Relaxed structures from a DFT study of an adlayer of Cp on Al/Ir-terminated IrAl(110)

They can include metastable forms and reference structures, such as a clean host or a free molecule. Learned potentials proposed many of the starting structures, and made any amorphous part.

A slab (Al56C5H5Ir56), relaxed in rev-vdW-DF2 with the first 56 atoms held:
122
Lattice="14.7277 0 0 -4.9092 12.1497 0 0 0 25" pbc="T T F"
Al 3.682 0 6
Al 11.046 0 6
Ir 1.227 0.868 6
Ir 8.591 0.868 6
Al 6.137 1.736 6
Al 13.5 1.736 6
Ir 3.682 2.603 6
Ir 11.046 2.603 6
Al 1.227 3.471 6
Al 8.591 3.471 6
Ir -1.227 4.339 6
Ir 6.137 4.339 6
Al 3.682 5.207 6
Al 11.046 5.207 6
Ir 1.227 6.075 6
Ir 8.591 6.075 6
Al -1.227 6.943 6
Al 6.137 6.943 6
Ir 3.682 7.811 6
Ir 11.046 7.811 6
Al 1.227 8.678 6
Al 8.591 8.678 6
Ir -1.227 9.546 6
Ir 6.137 9.546 6
Al -3.682 10.414 6
Al 3.682 10.414 6
Ir 1.227 11.282 6
Ir 8.591 11.282 6
Al 0 0 8.126
Al 7.364 0 8.126
Ir 4.909 0.868 8.126
Ir 12.273 0.868 8.126
Al 2.455 1.736 8.126
Al 9.819 1.736 8.126
Ir 0 2.603 8.126
Ir 7.364 2.603 8.126
Al 4.909 3.471 8.126
Al 12.273 3.471 8.126
Ir 2.455 4.339 8.126
Ir 9.819 4.339 8.126
Al 0 5.207 8.126
Al 7.364 5.207 8.126
Ir -2.455 6.075 8.126
Ir 4.909 6.075 8.126
Al 2.455 6.943 8.126
Al 9.819 6.943 8.126
Ir 0 7.811 8.126
Ir 7.364 7.811 8.126
Al -2.455 8.678 8.126
Al 4.909 8.678 8.126
Ir 2.455 9.546 8.126
Ir 9.819 9.546 8.126
Al 0 10.414 8.126
Al 7.364 10.414 8.126
Ir -2.455 11.282 8.126
Ir 4.909 11.282 8.126
Ir 1.248 0.832 10.249
Ir 8.59 0.864 10.194
Ir 3.687 2.602 10.195
Ir 11.037 2.612 10.187
Al 1.234 3.474 10.248
Ir -1.232 4.344 10.184
Ir 6.136 4.34 10.192
Ir 1.233 6.073 10.191
Ir 8.587 6.077 10.196
Ir 3.683 7.815 10.193
Ir 11.024 7.831 10.205
Ir 6.138 9.543 10.196
Ir -1.239 9.573 10.205
Ir 1.225 11.284 10.196
Ir 8.619 11.252 10.248
Al 6.133 12.146 10.247
Al 3.693 0.002 10.29
Al 6.142 1.737 10.258
Al 13.501 1.736 10.264
Al 8.588 3.47 10.268
Al 3.683 5.21 10.268
Al 11.044 5.207 10.258
Al -1.223 6.939 10.26
Al 6.131 6.94 10.259
Al 1.229 8.677 10.258
Al 8.585 8.668 10.29
Al -3.682 10.414 10.316
Al 3.681 10.415 10.269
Ir 12.21 0.881 12.244
Ir 0.012 2.666 12.244
Ir 4.944 0.892 12.278
Ir 7.355 2.6 12.271
Ir 2.454 4.348 12.274
Ir 9.815 4.34 12.273
Ir 4.911 6.081 12.271
Ir 12.264 6.064 12.264
Ir 0.02 7.812 12.263
Ir 7.33 7.785 12.278
Ir 2.454 9.538 12.27
Ir 4.908 11.289 12.273
Al 2.48 1.76 12.43
Al -2.406 8.613 12.384
Ir 9.856 9.528 12.413
Al 7.337 10.4 12.428
Ir -2.45 11.239 12.413
Al 9.788 1.745 12.521
Al 4.911 3.496 12.518
Al 12.269 3.473 12.477
Al 0 5.236 12.517
Al 7.354 5.184 12.516
Al 2.464 6.937 12.519
Al 9.802 6.919 12.461
Al 4.891 8.683 12.514
Al 0.028 10.422 12.458
Al 2.474 12.145 12.519
Al 14.643 0.118 12.562
C 10.758 9.518 14.456
C -2.744 10.383 14.456
C 9.61 10.393 14.496
C -3.184 11.757 14.497
C -4.671 11.813 14.557
H 10.77 8.542 14.947
H -1.829 10.044 14.947
H 8.668 10.081 14.949
H 2.336 0.39 14.951
H 14.495 0.331 15.284

A slab (Al56C5H5Ir56), relaxed in rev-vdW-DF2 with the first 56 atoms held:
122
Lattice="14.7277 0 0 -4.9092 12.1497 0 0 0 25" pbc="T T F"
Al 3.682 0 6
Al 11.046 0 6
Ir 1.227 0.868 6
Ir 8.591 0.868 6
Al 6.137 1.736 6
Al 13.5 1.736 6
Ir 3.682 2.603 6
Ir 11.046 2.603 6
Al 1.227 3.471 6
Al 8.591 3.471 6
Ir -1.227 4.339 6
Ir 6.137 4.339 6
Al 3.682 5.207 6
Al 11.046 5.207 6
Ir 1.227 6.075 6
Ir 8.591 6.075 6
Al -1.227 6.943 6
Al 6.137 6.943 6
Ir 3.682 7.811 6
Ir 11.046 7.811 6
Al 1.227 8.678 6
Al 8.591 8.678 6
Ir -1.227 9.546 6
Ir 6.137 9.546 6
Al -3.682 10.414 6
Al 3.682 10.414 6
Ir 1.227 11.282 6
Ir 8.591 11.282 6
Al 0 0 8.126
Al 7.364 0 8.126
Ir 4.909 0.868 8.126
Ir 12.273 0.868 8.126
Al 2.455 1.736 8.126
Al 9.819 1.736 8.126
Ir 0 2.603 8.126
Ir 7.364 2.603 8.126
Al 4.909 3.471 8.126
Al 12.273 3.471 8.126
Ir 2.455 4.339 8.126
Ir 9.819 4.339 8.126
Al 0 5.207 8.126
Al 7.364 5.207 8.126
Ir -2.455 6.075 8.126
Ir 4.909 6.075 8.126
Al 2.455 6.943 8.126
Al 9.819 6.943 8.126
Ir 0 7.811 8.126
Ir 7.364 7.811 8.126
Al -2.455 8.678 8.126
Al 4.909 8.678 8.126
Ir 2.455 9.546 8.126
Ir 9.819 9.546 8.126
Al 0 10.414 8.126
Al 7.364 10.414 8.126
Ir -2.455 11.282 8.126
Ir 4.909 11.282 8.126
Ir 1.229 0.863 10.195
Ir 8.58 0.897 10.199
Ir 3.704 2.571 10.229
Ir 11.044 2.605 10.198
Ir -1.226 4.334 10.194
Ir 6.154 4.312 10.213
Ir 1.223 6.077 10.19
Ir 8.596 6.073 10.197
Ir 3.682 7.811 10.188
Ir 11.047 7.809 10.193
Ir -1.229 9.547 10.197
Ir 6.141 9.545 10.193
Ir 1.204 11.308 10.214
Ir 8.591 11.285 10.194
Al 11.046 0.001 10.26
Al 6.131 1.736 10.307
Al 13.5 1.735 10.271
Al 1.227 3.469 10.255
Al 8.604 3.481 10.284
Al 3.682 5.206 10.265
Al 11.051 5.206 10.263
Al -1.228 6.94 10.269
Al 6.142 6.943 10.253
Al 1.226 8.675 10.259
Al 8.594 8.681 10.271
Al -3.686 10.41 10.258
Al 3.684 10.41 10.263
Al -1.231 12.141 10.293
Ir 12.268 0.86 12.273
Ir 0.004 2.608 12.274
Ir 2.435 4.33 12.258
Ir 9.843 4.35 12.281
Ir 4.927 6.097 12.253
Ir 12.271 6.067 12.271
Ir 0.003 7.801 12.274
Ir 7.362 7.811 12.272
Ir 2.447 9.523 12.264
Ir 9.827 9.551 12.273
Ir -2.481 11.256 12.275
Ir 4.93 11.279 12.266
Ir 4.95 0.863 12.435
Al 2.434 1.721 12.436
Ir 7.347 2.577 12.381
Al 2.505 12.082 12.388
Al 14.71 0.002 12.51
Al 9.828 1.738 12.483
Al 4.876 3.543 12.525
Al 12.29 3.463 12.512
Al -0.009 5.208 12.514
Al 7.383 5.213 12.455
Al 2.458 6.927 12.489
Al 9.823 6.96 12.509
Al -2.456 8.653 12.515
Al 4.908 8.689 12.507
Al -0.013 10.383 12.47
Al 7.376 10.405 12.515
C 5.986 1.013 14.45
C 6.838 2.245 14.511
C 4.609 1.402 14.63
H 6.374 0.057 14.816
C 4.609 2.838 14.947
C 5.903 3.311 14.905
H 3.844 0.727 15.013
H 7.784 2.18 15.057
H 6.206 4.337 15.118
H 3.723 3.417 15.206

A slab (Al56C5H5Ir56), relaxed in rev-vdW-DF2 with the first 56 atoms held:
122
Lattice="14.7277 0 0 -4.9092 12.1497 0 0 0 25" pbc="T T F"
Al 3.682 0 6
Al 11.046 0 6
Ir 1.227 0.868 6
Ir 8.591 0.868 6
Al 6.137 1.736 6
Al 13.5 1.736 6
Ir 3.682 2.603 6
Ir 11.046 2.603 6
Al 1.227 3.471 6
Al 8.591 3.471 6
Ir -1.227 4.339 6
Ir 6.137 4.339 6
Al 3.682 5.207 6
Al 11.046 5.207 6
Ir 1.227 6.075 6
Ir 8.591 6.075 6
Al -1.227 6.943 6
Al 6.137 6.943 6
Ir 3.682 7.811 6
Ir 11.046 7.811 6
Al 1.227 8.678 6
Al 8.591 8.678 6
Ir -1.227 9.546 6
Ir 6.137 9.546 6
Al -3.682 10.414 6
Al 3.682 10.414 6
Ir 1.227 11.282 6
Ir 8.591 11.282 6
Al 0 0 8.126
Al 7.364 0 8.126
Ir 4.909 0.868 8.126
Ir 12.273 0.868 8.126
Al 2.455 1.736 8.126
Al 9.819 1.736 8.126
Ir 0 2.603 8.126
Ir 7.364 2.603 8.126
Al 4.909 3.471 8.126
Al 12.273 3.471 8.126
Ir 2.455 4.339 8.126
Ir 9.819 4.339 8.126
Al 0 5.207 8.126
Al 7.364 5.207 8.126
Ir -2.455 6.075 8.126
Ir 4.909 6.075 8.126
Al 2.455 6.943 8.126
Al 9.819 6.943 8.126
Ir 0 7.811 8.126
Ir 7.364 7.811 8.126
Al -2.455 8.678 8.126
Al 4.909 8.678 8.126
Ir 2.455 9.546 8.126
Ir 9.819 9.546 8.126
Al 0 10.414 8.126
Al 7.364 10.414 8.126
Ir -2.455 11.282 8.126
Ir 4.909 11.282 8.126
Ir 1.203 0.899 10.23
Ir 8.59 0.873 10.194
Ir 3.662 2.627 10.213
Ir 11.047 2.604 10.197
Ir -1.21 4.308 10.213
Ir 6.133 4.343 10.197
Ir 1.251 6.054 10.2
Ir 8.589 6.072 10.193
Ir 3.684 7.811 10.198
Ir 11.041 7.814 10.192
Ir -1.225 9.544 10.191
Ir 6.136 9.547 10.193
Ir 1.233 11.278 10.19
Ir 8.585 11.284 10.194
Al 3.681 0 10.265
Al 11.039 -0.001 10.258
Al 6.137 1.739 10.251
Al 13.491 1.734 10.293
Al 1.226 3.466 10.307
Al 8.591 3.472 10.27
Al 3.694 5.216 10.284
Al 11.043 5.208 10.26
Al -1.23 6.946 10.263
Al 6.139 6.946 10.263
Al 1.23 8.678 10.261
Al 8.59 8.677 10.27
Al -3.685 10.413 10.256
Al 3.683 10.416 10.271
Ir 4.94 0.873 12.253
Ir 12.239 0.85 12.276
Ir 7.355 2.599 12.27
Ir 9.815 4.35 12.273
Ir 4.925 6.097 12.281
Ir 12.249 6.077 12.264
Ir 0.004 7.826 12.267
Ir 7.358 7.808 12.271
Ir 2.452 9.548 12.274
Ir 9.819 9.545 12.275
Ir -2.472 11.265 12.258
Ir 4.916 11.291 12.273
Ir 0.01 2.642 12.435
Ir 2.424 4.329 12.382
Al -0.048 5.273 12.389
Al 9.795 12.131 12.437
Al 2.514 1.679 12.521
Al 9.795 1.745 12.515
Al 4.918 3.486 12.455
Al 12.242 3.47 12.467
Al 7.373 5.205 12.506
Al 2.459 6.953 12.485
Al 9.807 6.953 12.515
Al -2.456 8.668 12.509
Al 4.912 8.702 12.51
Al -0.005 10.425 12.488
Al 7.359 10.395 12.516
Al 2.47 12.144 12.512
C 0.496 3.562 14.453
C 1.943 3.951 14.513
C 0.402 2.134 14.632
H -0.275 4.247 14.818
C 1.753 1.653 14.949
C 2.633 2.713 14.907
H -0.492 1.64 15.012
H 3.701 2.654 15.119
H 2.199 4.864 15.06
H 2.001 0.624 15.205

A slab (Al56C10H10Ir56), relaxed in rev-vdW-DF2 with the first 56 atoms held:
132
Lattice="14.7277 0 0 -4.9092 12.1497 0 0 0 25" pbc="T T F"
Al 3.682 0 6
Al 11.046 0 6
Ir 1.227 0.868 6
Ir 8.591 0.868 6
Al 6.137 1.736 6
Al 13.5 1.736 6
Ir 3.682 2.603 6
Ir 11.046 2.603 6
Al 1.227 3.471 6
Al 8.591 3.471 6
Ir -1.227 4.339 6
Ir 6.137 4.339 6
Al 3.682 5.207 6
Al 11.046 5.207 6
Ir 1.227 6.075 6
Ir 8.591 6.075 6
Al -1.227 6.943 6
Al 6.137 6.943 6
Ir 3.682 7.811 6
Ir 11.046 7.811 6
Al 1.227 8.678 6
Al 8.591 8.678 6
Ir -1.227 9.546 6
Ir 6.137 9.546 6
Al -3.682 10.414 6
Al 3.682 10.414 6
Ir 1.227 11.282 6
Ir 8.591 11.282 6
Al 0 0 8.126
Al 7.364 0 8.126
Ir 4.909 0.868 8.126
Ir 12.273 0.868 8.126
Al 2.455 1.736 8.126
Al 9.819 1.736 8.126
Ir 0 2.603 8.126
Ir 7.364 2.603 8.126
Al 4.909 3.471 8.126
Al 12.273 3.471 8.126
Ir 2.455 4.339 8.126
Ir 9.819 4.339 8.126
Al 0 5.207 8.126
Al 7.364 5.207 8.126
Ir -2.455 6.075 8.126
Ir 4.909 6.075 8.126
Al 2.455 6.943 8.126
Al 9.819 6.943 8.126
Ir 0 7.811 8.126
Ir 7.364 7.811 8.126
Al -2.455 8.678 8.126
Al 4.909 8.678 8.126
Ir 2.455 9.546 8.126
Ir 9.819 9.546 8.126
Al 0 10.414 8.126
Al 7.364 10.414 8.126
Ir -2.455 11.282 8.126
Ir 4.909 11.282 8.126
Ir 8.624 0.839 10.246
Ir 1.22 0.872 10.193
Al 6.135 1.733 10.239
Ir 3.683 2.599 10.181
Ir 11.067 2.564 10.246
Al 1.226 3.473 10.238
Ir -1.227 4.339 10.194
Ir 6.137 4.339 10.177
Al 11.047 5.205 10.238
Ir 1.206 6.115 10.246
Ir 8.59 6.079 10.181
Al 6.139 6.945 10.239
Ir 3.649 7.84 10.246
Ir 11.053 7.806 10.193
Ir -1.213 9.524 10.204
Ir 6.115 9.569 10.201
Al -3.682 10.414 10.249
Ir 1.249 11.259 10.201
Ir 8.577 11.305 10.204
Al 3.679 0.007 10.258
Al 11.048 0.001 10.312
Al 13.511 1.736 10.289
Al 8.594 3.472 10.264
Al 3.679 5.207 10.265
Al -1.237 6.943 10.289
Al 1.225 8.677 10.312
Al 8.595 8.671 10.258
Al 3.682 10.414 10.306
Ir 7.308 2.617 12.244
Ir 2.433 4.282 12.243
Ir 9.84 4.397 12.243
Ir 4.965 6.062 12.244
Ir 4.911 0.887 12.262
Ir 0.039 2.618 12.277
Ir 12.234 6.061 12.277
Ir 7.362 7.791 12.262
Ir 9.831 9.552 12.26
Ir -2.467 11.277 12.26
Al 7.344 0.02 12.406
Ir 12.279 0.82 12.414
Al 12.295 3.474 12.435
Al -0.022 5.205 12.435
Ir -0.007 7.859 12.414
Al 4.929 8.658 12.406
Ir 2.403 9.554 12.419
Al 7.412 10.342 12.384
Al -0.048 10.487 12.384
Ir 4.961 11.273 12.419
Al 0.024 0.009 12.46
Al 2.477 1.711 12.534
Al 4.882 3.478 12.489
Al 7.392 5.201 12.489
Al 9.796 6.967 12.534
Al -2.479 8.669 12.46
Al 9.737 1.865 12.587
Al 2.536 6.813 12.587
C 11.561 1.332 14.503
C 0.711 7.346 14.503
C 0.266 8.719 14.455
C 2.639 8.717 14.497
C 1.488 9.59 14.456
C 5.876 11.237 14.456
C 4.725 12.109 14.497
C 7.098 12.109 14.455
C 10.074 1.383 14.57
C 2.197 7.294 14.57
H -0.653 9.058 14.937
H 5.902 10.258 14.94
H 1.463 10.569 14.941
H 8.017 11.771 14.937
H 12.172 2.115 14.954
H 0.099 6.564 14.954
H 3.579 9.028 14.957
H 3.785 11.797 14.957
H 9.606 2.038 15.31
H 2.665 6.638 15.31

A slab (Al56C10H10Ir56), relaxed in rev-vdW-DF2 with the first 56 atoms held:
132
Lattice="14.7277 0 0 -4.9092 12.1497 0 0 0 25" pbc="T T F"
Al 3.682 0 6
Al 11.046 0 6
Ir 1.227 0.868 6
Ir 8.591 0.868 6
Al 6.137 1.736 6
Al 13.5 1.736 6
Ir 3.682 2.603 6
Ir 11.046 2.603 6
Al 1.227 3.471 6
Al 8.591 3.471 6
Ir -1.227 4.339 6
Ir 6.137 4.339 6
Al 3.682 5.207 6
Al 11.046 5.207 6
Ir 1.227 6.075 6
Ir 8.591 6.075 6
Al -1.227 6.943 6
Al 6.137 6.943 6
Ir 3.682 7.811 6
Ir 11.046 7.811 6
Al 1.227 8.678 6
Al 8.591 8.678 6
Ir -1.227 9.546 6
Ir 6.137 9.546 6
Al -3.682 10.414 6
Al 3.682 10.414 6
Ir 1.227 11.282 6
Ir 8.591 11.282 6
Al 0 0 8.126
Al 7.364 0 8.126
Ir 4.909 0.868 8.126
Ir 12.273 0.868 8.126
Al 2.455 1.736 8.126
Al 9.819 1.736 8.126
Ir 0 2.603 8.126
Ir 7.364 2.603 8.126
Al 4.909 3.471 8.126
Al 12.273 3.471 8.126
Ir 2.455 4.339 8.126
Ir 9.819 4.339 8.126
Al 0 5.207 8.126
Al 7.364 5.207 8.126
Ir -2.455 6.075 8.126
Ir 4.909 6.075 8.126
Al 2.455 6.943 8.126
Al 9.819 6.943 8.126
Ir 0 7.811 8.126
Ir 7.364 7.811 8.126
Al -2.455 8.678 8.126
Al 4.909 8.678 8.126
Ir 2.455 9.546 8.126
Ir 9.819 9.546 8.126
Al 0 10.414 8.126
Al 7.364 10.414 8.126
Ir -2.455 11.282 8.126
Ir 4.909 11.282 8.126
Ir 8.612 0.829 10.247
Ir 1.222 0.87 10.181
Al 13.507 1.738 10.247
Ir 3.679 2.609 10.181
Ir 11.048 2.603 10.194
Al 8.591 3.467 10.238
Ir 6.134 4.345 10.182
Ir -1.249 4.361 10.2
Al 3.681 5.205 10.25
Ir 1.209 6.103 10.206
Ir 8.597 6.067 10.191
Ir 3.659 7.835 10.206
Ir 11.077 7.783 10.248
Al 8.591 8.671 10.239
Ir -1.206 9.507 10.246
Ir 6.124 9.567 10.203
Ir 1.261 11.252 10.246
Ir 8.583 11.29 10.188
Al -1.224 12.148 10.23
Al 11.058 0.001 10.282
Al 6.138 1.736 10.265
Al 1.229 3.466 10.259
Al 11.039 5.197 10.283
Al -1.231 6.943 10.312
Al 6.138 6.937 10.258
Al 1.232 8.673 10.318
Al -3.678 10.414 10.262
Al 3.685 10.415 10.313
Ir 4.849 0.887 12.244
Ir 7.377 2.664 12.245
Ir 9.769 9.552 12.241
Ir -2.444 11.344 12.241
Ir 12.31 0.887 12.274
Ir -0.015 2.591 12.263
Ir 2.469 4.338 12.261
Ir 9.782 4.32 12.274
Ir 4.904 6.055 12.26
Ir 7.375 7.813 12.261
Al 9.836 1.74 12.429
Al 0.043 5.132 12.385
Ir -2.427 6.046 12.404
Al 2.471 6.923 12.43
Al 9.797 6.926 12.428
Ir -0.023 7.753 12.429
Al 4.961 8.606 12.389
Ir 2.517 9.552 12.429
Al -0.009 10.431 12.4
Ir 4.932 11.24 12.406
Al 0.022 0 12.493
Al 2.426 1.766 12.526
Al 4.914 3.466 12.487
Al 12.26 3.459 12.459
Al 7.345 5.231 12.527
Al 7.378 10.422 12.46
Al 7.275 0.134 12.588
Al -2.539 8.803 12.592
C -1.539 5.989 14.448
C -2.695 6.855 14.492
C -0.318 6.863 14.462
C -0.775 8.232 14.507
C 3.446 9.535 14.465
C 2.311 10.426 14.503
C 4.678 10.39 14.454
C 4.251 11.77 14.495
C -2.263 8.278 14.571
C 2.767 11.842 14.566
H 9.786 0.394 14.942
H -1.518 5.005 14.922
H 11.093 6.525 14.939
H 5.597 10.041 14.928
H 0.596 6.527 14.956
H 3.455 8.561 14.959
H -0.187 9.016 14.981
H 1.372 10.137 14.974
H 7.22 0.355 15.308
H -2.732 8.928 15.316

A slab (Al56C10H10Ir56), relaxed in rev-vdW-DF2 with the first 56 atoms held:
132
Lattice="14.7277 0 0 -4.9092 12.1497 0 0 0 25" pbc="T T F"
Al 3.682 0 6
Al 11.046 0 6
Ir 1.227 0.868 6
Ir 8.591 0.868 6
Al 6.137 1.736 6
Al 13.5 1.736 6
Ir 3.682 2.603 6
Ir 11.046 2.603 6
Al 1.227 3.471 6
Al 8.591 3.471 6
Ir -1.227 4.339 6
Ir 6.137 4.339 6
Al 3.682 5.207 6
Al 11.046 5.207 6
Ir 1.227 6.075 6
Ir 8.591 6.075 6
Al -1.227 6.943 6
Al 6.137 6.943 6
Ir 3.682 7.811 6
Ir 11.046 7.811 6
Al 1.227 8.678 6
Al 8.591 8.678 6
Ir -1.227 9.546 6
Ir 6.137 9.546 6
Al -3.682 10.414 6
Al 3.682 10.414 6
Ir 1.227 11.282 6
Ir 8.591 11.282 6
Al 0 0 8.126
Al 7.364 0 8.126
Ir 4.909 0.868 8.126
Ir 12.273 0.868 8.126
Al 2.455 1.736 8.126
Al 9.819 1.736 8.126
Ir 0 2.603 8.126
Ir 7.364 2.603 8.126
Al 4.909 3.471 8.126
Al 12.273 3.471 8.126
Ir 2.455 4.339 8.126
Ir 9.819 4.339 8.126
Al 0 5.207 8.126
Al 7.364 5.207 8.126
Ir -2.455 6.075 8.126
Ir 4.909 6.075 8.126
Al 2.455 6.943 8.126
Al 9.819 6.943 8.126
Ir 0 7.811 8.126
Ir 7.364 7.811 8.126
Al -2.455 8.678 8.126
Al 4.909 8.678 8.126
Ir 2.455 9.546 8.126
Ir 9.819 9.546 8.126
Al 0 10.414 8.126
Al 7.364 10.414 8.126
Ir -2.455 11.282 8.126
Ir 4.909 11.282 8.126
Ir 8.621 0.84 10.246
Ir 1.222 0.871 10.195
Al 6.134 1.735 10.241
Ir 3.68 2.601 10.184
Ir 11.066 2.566 10.248
Al 1.229 3.474 10.243
Ir -1.226 4.34 10.196
Ir 6.132 4.345 10.181
Al 11.047 5.208 10.243
Ir 1.208 6.105 10.211
Ir 8.588 6.081 10.182
Al 6.135 6.944 10.248
Ir 3.656 7.843 10.227
Ir 11.051 7.807 10.194
Ir -1.214 9.522 10.199
Ir 6.115 9.571 10.202
Ir 1.251 11.252 10.212
Ir 8.579 11.305 10.204
Al 3.68 0.006 10.262
Al 11.047 0.003 10.31
Al 13.51 1.735 10.289
Al 8.592 3.473 10.265
Al 3.678 5.207 10.264
Al -1.241 6.936 10.282
Al 1.23 8.677 10.302
Al 8.594 8.673 10.26
Al -3.68 10.412 10.252
Al 3.68 10.412 10.311
Ir 7.301 2.624 12.244
Ir 9.833 4.404 12.245
Ir 4.911 0.895 12.263
Ir 0.037 2.625 12.275
Ir 2.43 4.317 12.252
Ir 4.922 6.08 12.257
Ir 12.245 6.073 12.28
Ir 7.355 7.796 12.264
Ir 9.835 9.551 12.263
Ir -2.467 11.279 12.264
Al 7.341 0.021 12.414
Ir 12.28 0.819 12.413
Al 12.293 3.481 12.429
Ir 0.012 7.842 12.378
Al 4.924 8.662 12.415
Ir 2.404 9.522 12.443
Al 7.413 10.345 12.382
Al -0.047 10.486 12.391
Ir 4.952 11.284 12.413
Al 0.025 0.012 12.46
Al 2.478 1.726 12.526
Al 4.876 3.491 12.502
Al -0.017 5.22 12.459
Al 7.369 5.208 12.483
Al 2.48 6.858 12.533
Al 9.798 6.971 12.525
Al -2.462 8.674 12.485
Al 9.731 1.87 12.58
C 11.567 1.337 14.499
C 0.489 8.199 14.515
C 1.386 9.401 14.459
C 5.855 11.251 14.454
C 4.715 12.139 14.492
C 7.087 12.108 14.454
C 10.082 1.406 14.564
C 2.746 8.95 14.631
H 1.036 10.367 14.837
C 1.377 7.099 14.917
H 5.87 10.274 14.943
H 3.765 11.846 14.944
H 8.002 11.759 14.938
H 12.187 2.112 14.952
C 2.69 7.516 14.956
H -0.462 8.301 15.046
H 3.54 9.588 15.018
H 1.031 6.086 15.125
H 3.553 6.904 15.214
H 9.62 2.066 15.304

A slab (Al56C10H10Ir56), relaxed in rev-vdW-DF2 with the first 56 atoms held:
132
Lattice="14.7277 0 0 -4.9092 12.1497 0 0 0 25" pbc="T T F"
Al 3.682 0 6
Al 11.046 0 6
Ir 1.227 0.868 6
Ir 8.591 0.868 6
Al 6.137 1.736 6
Al 13.5 1.736 6
Ir 3.682 2.603 6
Ir 11.046 2.603 6
Al 1.227 3.471 6
Al 8.591 3.471 6
Ir -1.227 4.339 6
Ir 6.137 4.339 6
Al 3.682 5.207 6
Al 11.046 5.207 6
Ir 1.227 6.075 6
Ir 8.591 6.075 6
Al -1.227 6.943 6
Al 6.137 6.943 6
Ir 3.682 7.811 6
Ir 11.046 7.811 6
Al 1.227 8.678 6
Al 8.591 8.678 6
Ir -1.227 9.546 6
Ir 6.137 9.546 6
Al -3.682 10.414 6
Al 3.682 10.414 6
Ir 1.227 11.282 6
Ir 8.591 11.282 6
Al 0 0 8.126
Al 7.364 0 8.126
Ir 4.909 0.868 8.126
Ir 12.273 0.868 8.126
Al 2.455 1.736 8.126
Al 9.819 1.736 8.126
Ir 0 2.603 8.126
Ir 7.364 2.603 8.126
Al 4.909 3.471 8.126
Al 12.273 3.471 8.126
Ir 2.455 4.339 8.126
Ir 9.819 4.339 8.126
Al 0 5.207 8.126
Al 7.364 5.207 8.126
Ir -2.455 6.075 8.126
Ir 4.909 6.075 8.126
Al 2.455 6.943 8.126
Al 9.819 6.943 8.126
Ir 0 7.811 8.126
Ir 7.364 7.811 8.126
Al -2.455 8.678 8.126
Al 4.909 8.678 8.126
Ir 2.455 9.546 8.126
Ir 9.819 9.546 8.126
Al 0 10.414 8.126
Al 7.364 10.414 8.126
Ir -2.455 11.282 8.126
Ir 4.909 11.282 8.126
Al 3.688 0.002 10.246
Ir 8.618 0.837 10.243
Ir 1.222 0.871 10.184
Al 6.134 1.733 10.245
Ir 3.688 2.596 10.19
Ir 11.064 2.567 10.247
Al 1.237 3.466 10.248
Ir -1.242 4.356 10.204
Ir 6.13 4.351 10.186
Ir 1.216 6.102 10.202
Ir 8.591 6.074 10.186
Ir 3.676 7.814 10.199
Ir 11.082 7.774 10.246
Al 8.592 8.67 10.24
Ir -1.204 9.511 10.245
Ir 6.112 9.563 10.203
Ir 1.235 11.274 10.196
Ir 8.57 11.314 10.197
Al 11.044 0 10.31
Al 13.514 1.736 10.281
Al 8.59 3.468 10.254
Al 3.682 5.202 10.258
Al 11.048 5.199 10.264
Al -1.227 6.942 10.319
Al 6.136 6.942 10.256
Al 1.235 8.677 10.278
Al -3.678 10.411 10.253
Al 3.681 10.405 10.279
Ir 7.307 2.62 12.239
Ir 9.784 9.552 12.233
Ir -2.438 11.332 12.241
Ir 4.906 0.884 12.273
Ir 0.039 2.611 12.272
Ir 2.466 4.329 12.26
Ir 9.805 4.375 12.252
Ir 4.911 6.063 12.268
Ir 7.351 7.805 12.263
Ir 2.457 9.541 12.29
Al 0.026 0.005 12.425
Al 7.336 0.008 12.43
Ir 12.27 0.825 12.41
Al 12.294 3.46 12.396
Al 0.056 5.155 12.389
Ir -2.408 6.048 12.426
Al 9.79 6.955 12.436
Ir 0.008 7.773 12.412
Al 0.006 10.443 12.433
Al 7.388 10.354 12.384
Ir 4.941 11.269 12.409
Al 2.48 1.756 12.543
Al 4.889 3.472 12.538
Al 7.347 5.21 12.482
Al 2.476 6.919 12.457
Al 4.914 8.649 12.466
Al 9.726 1.831 12.569
Al -2.527 8.79 12.578
C 5.854 11.25 14.447
C 7.082 12.115 14.446
C 11.55 1.339 14.495
C -1.483 6.044 14.458
C -2.641 6.905 14.508
C -0.266 6.921 14.455
C -0.724 8.289 14.504
C 4.707 12.127 14.498
C 10.063 1.397 14.568
C -2.209 8.328 14.571
H 12.165 2.117 14.95
H -1.453 5.064 14.94
H 0.654 6.59 14.94
H 5.868 10.273 14.936
H 7.998 11.773 14.934
H 11.15 6.58 14.965
H -0.119 9.079 14.951
H 3.767 11.812 14.953
H 9.594 2.056 15.303
H -2.687 8.993 15.295
